Relaxed structures from a DFT study of interstitial He at the antiphase boundary on (110) in GaP (F-43m); after sliding sideways from the ideal structure

They can include metastable forms, forms that only their symmetry keeps from distorting, and reference structures, such as a clean host or a free molecule. Many lattices were held, and may come from another functional. Learned potentials proposed many of the starting structures, and made any amorphous part.

A periodic cell with the fault and a point defect at one site (108 Ga, 1 He and 108 P atoms), relaxed in r2SCAN:
217
Lattice="0 10.9329 0 -11.5961 0 0 0 0 34.8195" pbc="T T T"
P -7.732 4.307 0.938
P -3.87 4.308 0.938
P -0.003 4.308 0.939
P -7.733 9.774 0.939
P -3.868 9.774 0.939
P -0.003 9.772 0.929
Ga -9.665 2.944 0.955
Ga -5.801 2.941 0.955
Ga -1.936 2.944 0.955
Ga -9.665 8.408 0.955
Ga -5.801 8.408 0.957
Ga -1.936 8.408 0.955
Ga -0.003 0.216 2.842
Ga -7.735 0.212 2.859
Ga -3.867 0.212 2.86
P -9.667 1.58 2.901
P -5.801 1.576 2.901
P -1.936 1.58 2.9
Ga -7.732 5.674 2.861
Ga -3.871 5.674 2.861
Ga -0.003 5.673 2.864
P -9.665 7.038 2.899
P -5.801 7.044 2.903
P -1.938 7.038 2.898
P -0.003 9.769 4.743
Ga -9.665 2.958 4.843
Ga -5.801 2.96 4.838
Ga -1.937 2.958 4.843
P -7.733 4.319 4.784
P -3.87 4.32 4.785
P -0.003 4.317 4.787
Ga -9.658 8.421 4.833
Ga -5.801 8.438 4.833
Ga -1.944 8.421 4.833
P -7.735 9.793 4.784
P -3.866 9.793 4.784
Ga -0.002 0.041 6.75
Ga -7.734 0.096 6.799
Ga -3.866 0.096 6.799
P -9.661 1.512 6.763
P -5.8 1.51 6.759
P -1.94 1.513 6.764
Ga -7.722 5.569 6.789
Ga -3.879 5.569 6.79
Ga -0.003 5.559 6.796
P -9.664 6.973 6.756
P -5.801 6.994 6.751
P -1.938 6.973 6.757
Ga -7.703 4.037 8.641
Ga -3.897 4.037 8.641
Ga -7.736 9.481 8.644
Ga -3.866 9.481 8.645
Ga -0.003 9.45 8.638
He -0.002 1.251 8.718
P -9.62 2.631 8.686
P -5.8 2.593 8.685
P -1.98 2.632 8.687
Ga -0.001 4.029 8.651
P -9.66 8.049 8.687
P -1.941 8.049 8.687
P -5.801 8.066 8.684
Ga -9.652 1.147 10.615
Ga -5.8 1.141 10.606
Ga -1.946 1.148 10.616
Ga -9.66 6.606 10.611
Ga -5.8 6.618 10.61
Ga -1.939 6.605 10.61
P -7.726 5.252 10.665
P -3.874 5.252 10.664
P -0.001 5.254 10.666
P -7.729 10.713 10.661
P -3.869 10.713 10.661
P -0.001 10.696 10.676
P -9.661 2.527 12.55
P -5.798 2.523 12.544
P -9.66 7.988 12.548
P -5.798 7.996 12.548
P -1.936 7.988 12.547
P -1.935 2.527 12.551
Ga -7.727 3.892 12.585
Ga -3.868 3.892 12.584
Ga 0 3.891 12.585
Ga 0 9.348 12.593
Ga -7.731 9.359 12.586
Ga -3.865 9.359 12.586
Ga -9.663 1.159 14.492
Ga -5.797 1.158 14.49
Ga -1.932 1.158 14.493
P -11.595 5.259 14.507
P -7.727 5.259 14.508
P -3.866 5.259 14.508
Ga -9.66 6.622 14.491
Ga -5.796 6.626 14.49
Ga -1.933 6.622 14.491
P -11.595 10.725 14.508
P -7.73 10.727 14.508
P -3.864 10.726 14.508
P -9.662 2.525 16.433
P -5.796 2.523 16.432
P -1.93 2.525 16.434
Ga -11.594 3.892 16.432
Ga -7.728 3.891 16.431
Ga -3.863 3.891 16.431
P -9.661 7.991 16.431
P -5.796 7.991 16.432
P -1.931 7.99 16.431
Ga -11.594 9.358 16.432
Ga -7.729 9.358 16.431
Ga -3.863 9.358 16.431
Ga -9.66 1.157 18.373
Ga -5.795 1.157 18.373
Ga -1.93 1.157 18.373
P -11.593 5.259 18.356
P -7.728 5.258 18.355
P -3.863 5.259 18.355
Ga -9.66 6.624 18.372
Ga -5.795 6.624 18.373
Ga -1.93 6.624 18.372
P -11.593 10.725 18.356
P -7.728 10.725 18.355
P -3.863 10.725 18.356
P -9.661 2.524 20.317
P -5.795 2.523 20.317
P -1.93 2.524 20.317
Ga -11.593 3.89 20.277
Ga -7.728 3.889 20.277
Ga -3.862 3.89 20.277
P -9.66 7.99 20.317
P -5.795 7.99 20.317
P -1.93 7.99 20.317
Ga -11.593 9.356 20.276
Ga -7.728 9.356 20.277
Ga -3.863 9.356 20.277
P -11.593 5.246 22.199
P -7.728 5.246 22.199
P -3.863 5.246 22.199
P -11.593 10.713 22.198
P -7.728 10.713 22.199
P -3.863 10.713 22.199
Ga -9.661 1.14 22.253
Ga -5.795 1.139 22.252
Ga -1.93 1.139 22.253
Ga -9.661 6.606 22.252
Ga -5.795 6.605 22.253
Ga -1.93 6.606 22.252
P -9.662 2.592 24.171
P -5.796 2.592 24.17
P -1.93 2.592 24.171
Ga -11.594 4.01 24.211
Ga -7.729 4.009 24.21
Ga -3.863 4.009 24.21
P -9.662 8.058 24.171
P -5.796 8.058 24.171
P -1.93 8.058 24.171
Ga -11.594 9.477 24.211
Ga -7.729 9.475 24.21
Ga -3.863 9.475 24.211
Ga -11.595 0.089 26.056
Ga -7.73 0.087 26.055
Ga -3.863 0.088 26.055
P -9.662 1.506 26.095
P -5.797 1.505 26.094
P -1.931 1.506 26.096
Ga -11.595 5.555 26.057
Ga -7.73 5.554 26.055
Ga -3.863 5.555 26.055
P -9.662 6.972 26.095
P -5.797 6.972 26.095
P -1.931 6.973 26.095
Ga -9.663 2.958 28.014
Ga -5.797 2.958 28.012
Ga -1.933 2.959 28.014
Ga -9.663 8.424 28.013
Ga -5.798 8.425 28.012
Ga -1.933 8.425 28.014
P -7.73 4.317 28.066
P -3.865 4.318 28.066
P 0.001 4.317 28.068
P -7.73 9.783 28.067
P -3.865 9.784 28.066
P 0.001 9.783 28.066
P -9.664 1.574 29.949
P -5.799 1.575 29.948
P -1.933 1.574 29.949
P -9.664 7.04 29.949
P -5.799 7.041 29.948
P -1.933 7.04 29.949
Ga -7.731 0.208 29.988
Ga -3.866 0.208 29.988
Ga -0.001 0.208 29.987
Ga -7.731 5.675 29.988
Ga -3.867 5.674 29.987
Ga 0 5.674 29.989
Ga -9.664 2.942 31.893
Ga -5.8 2.94 31.893
Ga -1.935 2.941 31.893
P -7.731 4.306 31.91
P -3.868 4.307 31.91
P -0.002 4.306 31.911
Ga -9.664 8.408 31.892
Ga -5.799 8.407 31.893
Ga -1.935 8.407 31.892
P -7.732 9.773 31.91
P -3.867 9.773 31.91
P -0.002 9.772 31.907
Ga -7.733 0.208 33.834
Ga -3.867 0.208 33.834
Ga -0.003 0.208 33.828
P -9.666 1.576 33.834
P -5.8 1.574 33.834
P -1.935 1.576 33.834
Ga -7.733 5.674 33.833
Ga -3.868 5.675 33.833
Ga -0.002 5.674 33.834
P -9.665 7.042 33.834
P -5.801 7.042 33.834
P -1.935 7.041 33.834

A periodic cell with the fault and a point defect at one site (108 Ga, 1 He and 108 P atoms), relaxed in r2SCAN:
217
Lattice="0 10.9329 0 -11.5961 0 0 0 0 34.8195" pbc="T T T"
P -7.729 4.307 0.942
P -3.866 4.301 0.943
P -0.003 4.309 0.943
P -7.695 9.743 0.943
P -0.04 9.742 0.943
P -3.867 9.77 0.942
He -9.668 0.221 0.956
Ga -9.664 2.95 0.958
Ga -5.799 2.936 0.959
Ga -1.933 2.937 0.959
Ga -9.666 8.394 0.959
Ga -5.78 8.385 0.959
Ga -1.956 8.384 0.959
Ga -7.723 0.205 2.876
Ga -3.868 0.205 2.866
Ga -0.01 0.205 2.875
P -9.664 1.599 2.946
P -5.796 1.575 2.909
P -1.938 1.574 2.908
Ga -7.731 5.673 2.868
Ga -3.868 5.663 2.872
Ga -0.004 5.673 2.868
P -9.666 7.036 2.908
P -5.795 7.033 2.911
P -1.941 7.033 2.911
Ga -5.801 2.957 4.847
Ga -1.935 2.957 4.846
P -7.728 4.324 4.795
P -3.868 4.314 4.796
P -0.007 4.324 4.796
Ga -9.666 8.424 4.843
Ga -5.798 8.421 4.845
Ga -1.938 8.422 4.845
P -7.731 9.781 4.795
P -3.868 9.784 4.791
P -0.005 9.781 4.794
Ga -9.666 2.976 4.867
Ga -7.735 0.088 6.805
Ga -3.868 0.088 6.803
Ga -0.002 0.089 6.805
P -9.666 1.509 6.77
P -5.801 1.505 6.765
P -1.934 1.505 6.764
Ga -7.732 5.559 6.806
Ga -3.868 5.554 6.806
Ga -0.005 5.559 6.806
P -9.666 6.974 6.764
P -5.799 6.973 6.767
P -1.937 6.974 6.767
Ga -7.734 4.011 8.649
Ga -3.867 4.009 8.649
Ga -7.735 9.477 8.65
Ga -3.868 9.478 8.649
P -9.666 2.593 8.694
P -5.801 2.592 8.688
P -1.934 2.592 8.689
Ga -0.002 4.012 8.65
P -9.666 8.059 8.689
P -5.8 8.061 8.69
P -1.936 8.061 8.69
Ga -0.002 9.478 8.65
Ga -9.665 1.141 10.611
Ga -5.8 1.141 10.607
Ga -1.933 1.141 10.608
Ga -9.665 6.607 10.608
Ga -5.799 6.608 10.607
Ga -1.934 6.608 10.608
P -7.732 5.248 10.661
P -3.867 5.248 10.66
P -0.002 5.248 10.662
P -7.732 10.715 10.661
P -3.867 10.716 10.661
P -0.001 10.715 10.662
P -9.664 2.526 12.545
P -5.799 2.525 12.542
P -1.933 2.526 12.543
P -9.664 7.992 12.543
P -5.798 7.992 12.542
P -1.934 7.992 12.543
Ga -7.731 3.892 12.582
Ga -3.866 3.892 12.582
Ga -0.001 3.892 12.584
Ga -7.731 9.358 12.582
Ga -3.866 9.358 12.582
Ga 0 9.357 12.584
Ga -9.663 1.16 14.488
Ga -5.798 1.16 14.487
Ga -1.934 1.159 14.487
P -7.73 5.261 14.504
P -3.866 5.26 14.504
P 0 5.261 14.504
Ga -9.663 6.626 14.488
Ga -5.798 6.626 14.487
Ga -1.934 6.626 14.488
P -7.73 10.727 14.503
P -3.866 10.727 14.504
P 0 10.727 14.504
P -9.663 2.526 16.428
P -5.797 2.526 16.427
P -1.932 2.526 16.428
Ga -7.73 3.894 16.427
Ga -3.865 3.894 16.428
Ga 0 3.894 16.428
P -9.663 7.993 16.428
P -5.797 7.993 16.428
P -1.932 7.993 16.428
Ga -7.73 9.36 16.427
Ga -3.864 9.36 16.428
Ga 0 9.361 16.428
Ga -9.661 1.159 18.369
Ga -5.797 1.16 18.368
Ga -1.932 1.16 18.369
P -7.729 5.261 18.352
P -3.864 5.261 18.352
P 0.001 5.262 18.351
Ga -9.661 6.626 18.369
Ga -5.797 6.627 18.368
Ga -1.932 6.627 18.369
P -11.595 10.728 18.351
P -7.729 10.727 18.351
P -3.864 10.728 18.352
P -9.661 2.527 20.312
P -5.796 2.527 20.312
P -1.931 2.527 20.313
Ga -11.594 3.893 20.272
Ga -7.728 3.893 20.274
Ga -3.863 3.893 20.274
P -9.661 7.993 20.312
P -5.796 7.993 20.312
P -1.931 7.994 20.313
Ga -11.594 9.36 20.272
Ga -7.728 9.359 20.273
Ga -3.863 9.36 20.273
Ga -9.661 1.143 22.247
Ga -5.796 1.143 22.248
Ga -1.93 1.143 22.249
P -11.593 5.25 22.194
P -7.728 5.251 22.194
P -3.863 5.251 22.195
Ga -9.661 6.61 22.248
Ga -5.795 6.61 22.248
Ga -1.93 6.61 22.249
P -11.593 10.716 22.194
P -7.729 10.716 22.195
P -3.863 10.717 22.195
P -9.662 2.596 24.164
P -5.796 2.596 24.166
P -1.93 2.596 24.166
Ga -11.593 4.015 24.207
Ga -7.729 4.013 24.206
Ga -3.863 4.013 24.207
P -9.662 8.062 24.167
P -5.796 8.062 24.166
P -1.93 8.062 24.167
Ga -11.594 9.481 24.208
Ga -7.728 9.479 24.207
Ga -3.863 9.48 24.207
Ga -11.595 0.093 26.052
Ga -7.73 0.092 26.051
Ga -3.863 0.093 26.051
P -9.662 1.511 26.088
P -5.797 1.51 26.09
P -1.931 1.511 26.09
Ga -7.729 5.558 26.051
Ga -3.864 5.558 26.051
Ga 0.001 5.559 26.052
P -9.662 6.976 26.091
P -5.796 6.976 26.091
P -1.932 6.977 26.091
Ga -9.662 2.962 28.005
Ga -5.797 2.96 28.009
Ga -1.932 2.961 28.01
Ga -9.662 8.427 28.011
Ga -5.796 8.428 28.008
Ga -1.933 8.429 28.009
P -7.729 4.321 28.063
P -3.865 4.32 28.063
P 0.001 4.321 28.063
P -11.595 9.786 28.062
P -7.73 9.786 28.061
P -3.865 9.789 28.062
P -9.663 1.575 29.936
P -5.797 1.575 29.945
P -1.931 1.574 29.944
P -9.663 7.043 29.946
P -5.795 7.045 29.944
P -1.934 7.046 29.944
Ga -7.73 0.209 29.984
Ga -3.865 0.209 29.987
Ga 0.001 0.208 29.985
Ga -7.726 5.681 29.983
Ga -3.864 5.677 29.984
Ga -0.002 5.681 29.983
Ga -5.797 2.939 31.89
Ga -1.934 2.939 31.889
Ga -9.662 2.96 31.864
P -7.725 4.312 31.902
P -3.865 4.303 31.903
P -0.005 4.311 31.902
Ga -9.662 8.407 31.893
Ga -5.796 8.405 31.893
Ga -1.935 8.406 31.892
P -7.728 9.772 31.906
P -3.866 9.773 31.909
P -0.001 9.771 31.907
Ga -7.724 0.205 33.829
Ga -3.865 0.204 33.835
Ga -0.007 0.204 33.829
P -9.664 1.603 33.792
P -5.795 1.575 33.833
P -1.936 1.575 33.833
Ga -7.73 5.671 33.833
Ga -3.866 5.661 33.831
Ga -0.002 5.67 33.833
P -9.664 7.035 33.833
P -5.793 7.032 33.83
P -1.938 7.031 33.83

A periodic cell with the fault and a point defect at one site (108 Ga, 1 He and 108 P atoms), relaxed in r2SCAN:
217
Lattice="0 10.9329 0 -11.5961 0 0 0 0 34.8195" pbc="T T T"
P -7.731 4.307 0.941
P -3.867 4.307 0.941
P -0.002 4.306 0.941
P -7.731 9.773 0.94
P -3.867 9.773 0.941
P -0.001 9.773 0.94
Ga -9.664 2.942 0.958
Ga -5.799 2.941 0.957
Ga -1.935 2.942 0.958
Ga -9.664 8.408 0.957
Ga -5.799 8.408 0.957
Ga -1.934 8.408 0.958
Ga -7.73 0.209 2.861
Ga -3.865 0.209 2.862
Ga 0.001 0.209 2.861
P -9.663 1.575 2.902
P -5.797 1.575 2.901
P -1.932 1.575 2.902
Ga -7.73 5.675 2.861
Ga -3.865 5.675 2.863
Ga 0 5.676 2.861
P -9.663 7.041 2.901
P -5.798 7.041 2.902
P -1.933 7.042 2.902
Ga -9.661 2.959 4.838
Ga -5.795 2.958 4.836
Ga -1.93 2.959 4.837
P -11.594 4.318 4.782
P -7.728 4.318 4.783
P -3.863 4.318 4.784
Ga -9.661 8.426 4.835
Ga -5.796 8.425 4.836
Ga -1.929 8.426 4.837
P -11.594 9.786 4.783
P -7.728 9.785 4.783
P -3.863 9.784 4.784
Ga -11.593 0.088 6.796
Ga -7.727 0.089 6.795
Ga -3.861 0.088 6.796
P -9.66 1.506 6.757
P -5.794 1.507 6.756
P -1.929 1.506 6.756
Ga -11.592 5.555 6.794
Ga -7.727 5.555 6.795
Ga -3.861 5.557 6.796
P -9.66 6.974 6.752
P -5.794 6.973 6.756
P -1.928 6.973 6.756
Ga -11.591 4.01 8.639
Ga -7.727 4.01 8.64
Ga -3.861 4.012 8.641
Ga -11.592 9.476 8.642
Ga -7.726 9.477 8.641
Ga -3.861 9.475 8.641
P -9.659 2.592 8.681
P -5.793 2.594 8.679
P -1.929 2.594 8.679
P -9.658 8.058 8.677
P -5.793 8.058 8.68
P -1.928 8.058 8.681
Ga -9.659 1.144 10.604
Ga -5.791 1.143 10.597
Ga -1.931 1.143 10.598
Ga -9.659 6.603 10.591
Ga -5.794 6.606 10.6
Ga -1.928 6.606 10.6
P -7.724 10.719 10.65
P -11.592 5.246 10.651
P -7.726 5.245 10.652
P -3.861 5.247 10.654
P -11.593 10.719 10.65
P -3.861 10.714 10.651
P -9.66 2.526 12.54
P -5.793 2.523 12.535
P -1.931 2.524 12.535
P -9.659 8.008 12.511
P -5.793 7.99 12.535
P -1.929 7.99 12.535
Ga -7.724 3.892 12.576
Ga -3.862 3.891 12.577
Ga 0 3.891 12.575
Ga -7.72 9.364 12.571
Ga -3.861 9.354 12.572
Ga -0.002 9.364 12.572
Ga -9.661 6.651 14.445
Ga -9.66 1.156 14.485
Ga -5.792 1.151 14.475
Ga -1.935 1.151 14.475
P -7.72 5.258 14.495
P -3.862 5.26 14.5
P -0.004 5.258 14.492
Ga -5.794 6.625 14.481
Ga -1.93 6.624 14.481
P -11.595 10.726 14.498
P -7.727 10.725 14.498
P -3.864 10.716 14.497
P -9.661 2.515 16.428
P -5.776 2.505 16.427
P -1.95 2.505 16.427
Ga -7.692 3.866 16.428
Ga -3.863 3.896 16.426
Ga -0.034 3.866 16.426
He -9.662 5.268 16.425
P -9.663 8.004 16.425
P -5.799 7.989 16.427
P -1.929 7.99 16.427
Ga -11.594 9.365 16.427
Ga -7.73 9.362 16.427
Ga -3.864 9.353 16.426
Ga -9.663 1.156 18.37
Ga -5.795 1.152 18.378
Ga -1.937 1.151 18.378
P -7.724 5.261 18.361
P -3.865 5.259 18.353
P -0.006 5.26 18.359
Ga -5.797 6.626 18.373
Ga -1.934 6.625 18.372
Ga -9.664 6.655 18.408
P -7.729 10.725 18.355
P -3.866 10.717 18.356
P -0.001 10.726 18.356
P -9.663 2.527 20.314
P -5.797 2.524 20.318
P -1.934 2.525 20.317
Ga -7.727 3.893 20.278
Ga -3.866 3.892 20.276
Ga -0.002 3.894 20.277
P -9.665 8.009 20.341
P -5.798 7.992 20.319
P -1.934 7.992 20.319
Ga -7.725 9.365 20.281
Ga -3.866 9.356 20.282
Ga -0.007 9.366 20.282
P -7.733 5.248 22.202
P -3.868 5.249 22.199
P -0.002 5.249 22.202
P -7.731 10.72 22.203
P -3.867 10.716 22.202
P -0.004 10.721 22.203
Ga -9.665 1.146 22.252
Ga -5.798 1.145 22.256
Ga -1.937 1.146 22.256
Ga -9.665 6.607 22.263
Ga -5.801 6.608 22.254
Ga -1.934 6.608 22.254
P -9.667 2.596 24.173
P -5.801 2.597 24.174
P -1.937 2.598 24.174
Ga -7.735 4.013 24.214
Ga -3.869 4.015 24.213
Ga -0.003 4.014 24.214
P -9.667 8.062 24.176
P -5.801 8.061 24.173
P -1.936 8.061 24.173
Ga -7.734 9.48 24.213
Ga -3.869 9.479 24.213
Ga -0.004 9.481 24.213
Ga -7.736 0.092 26.058
Ga -3.869 0.092 26.058
Ga -0.005 0.092 26.059
P -9.668 1.509 26.098
P -5.802 1.509 26.097
P -1.937 1.511 26.098
Ga -7.736 5.558 26.059
Ga -3.869 5.56 26.058
Ga -0.005 5.558 26.06
P -9.668 6.976 26.1
P -5.803 6.976 26.097
P -1.937 6.977 26.098
Ga -9.668 2.961 28.017
Ga -5.803 2.961 28.015
Ga -1.938 2.961 28.018
Ga -9.669 8.427 28.017
Ga -5.803 8.428 28.015
Ga -1.938 8.428 28.017
P -7.736 4.32 28.069
P -3.871 4.321 28.069
P -0.005 4.32 28.071
P -7.736 9.787 28.069
P -3.871 9.788 28.069
P -0.005 9.787 28.07
Ga -7.736 0.211 29.991
Ga -3.871 0.211 29.991
Ga -0.005 0.21 29.992
P -9.669 1.576 29.952
P -5.803 1.577 29.951
P -1.938 1.576 29.952
Ga -7.735 5.677 29.991
Ga -3.871 5.677 29.991
Ga -0.005 5.677 29.992
P -9.668 7.043 29.952
P -5.803 7.043 29.95
P -1.938 7.043 29.951
Ga -9.667 2.943 31.896
Ga -5.803 2.942 31.895
Ga -1.938 2.942 31.896
P -7.735 4.308 31.912
P -3.87 4.308 31.912
P -0.005 4.307 31.913
Ga -9.667 8.409 31.896
Ga -5.803 8.408 31.895
Ga -1.937 8.409 31.896
P -7.735 9.774 31.912
P -3.87 9.774 31.912
P -0.005 9.773 31.913
Ga -7.734 0.208 33.836
Ga -3.868 0.208 33.836
Ga -0.003 0.208 33.836
P -9.667 1.575 33.837
P -5.801 1.575 33.836
P -1.936 1.575 33.837
Ga -7.734 5.674 33.836
Ga -3.868 5.675 33.836
Ga -0.003 5.674 33.836
P -9.667 7.042 33.836
P -5.801 7.041 33.836
P -1.936 7.042 33.836
